Relaxed crystal structures

MgB2C2 (Pnnm), relaxed in r2SCANh:
{"group": "Pnnm", "cell": {"a": 7.198, "b": 4.608, "c": 2.761}, "sites": [["Mg", "2a", 0, 0, 0], ["B", "4g", 0.2298, 0.3819, 0], ["C", "4g", 0.2797, 0.713, 0]]}

MgB2C4 (C2/c), relaxed in r2SCAN:
{"group": "C2/c", "cell": {"a": 7.88, "b": 4.563, "c": 7.94, "beta": 109.41}, "sites": [["Mg", "4c", 0.25, 0.25, 0], ["B", "8f", 0.3342, 0.5905, 0.2492], ["C", "4e", 0, 0.5884, 0.25], ["C", "4e", 0, 0.9069, 0.25], ["C", "8f", 0.1603, 0.4293, 0.2476]]}

MgB2C6 (Cmce), relaxed in r2SCAN:
{"group": "Cmce", "cell": {"a": 5.149, "b": 8.966, "c": 7.569}, "sites": [["Mg", "4a", 0, 0, 0], ["B", "8e", 0.25, 0.9105, 0.25], ["C", "8e", 0.25, 0.0852, 0.25], ["C", "8f", 0, 0.8253, 0.2357], ["C", "8f", 0, 0.1669, 0.259]]}
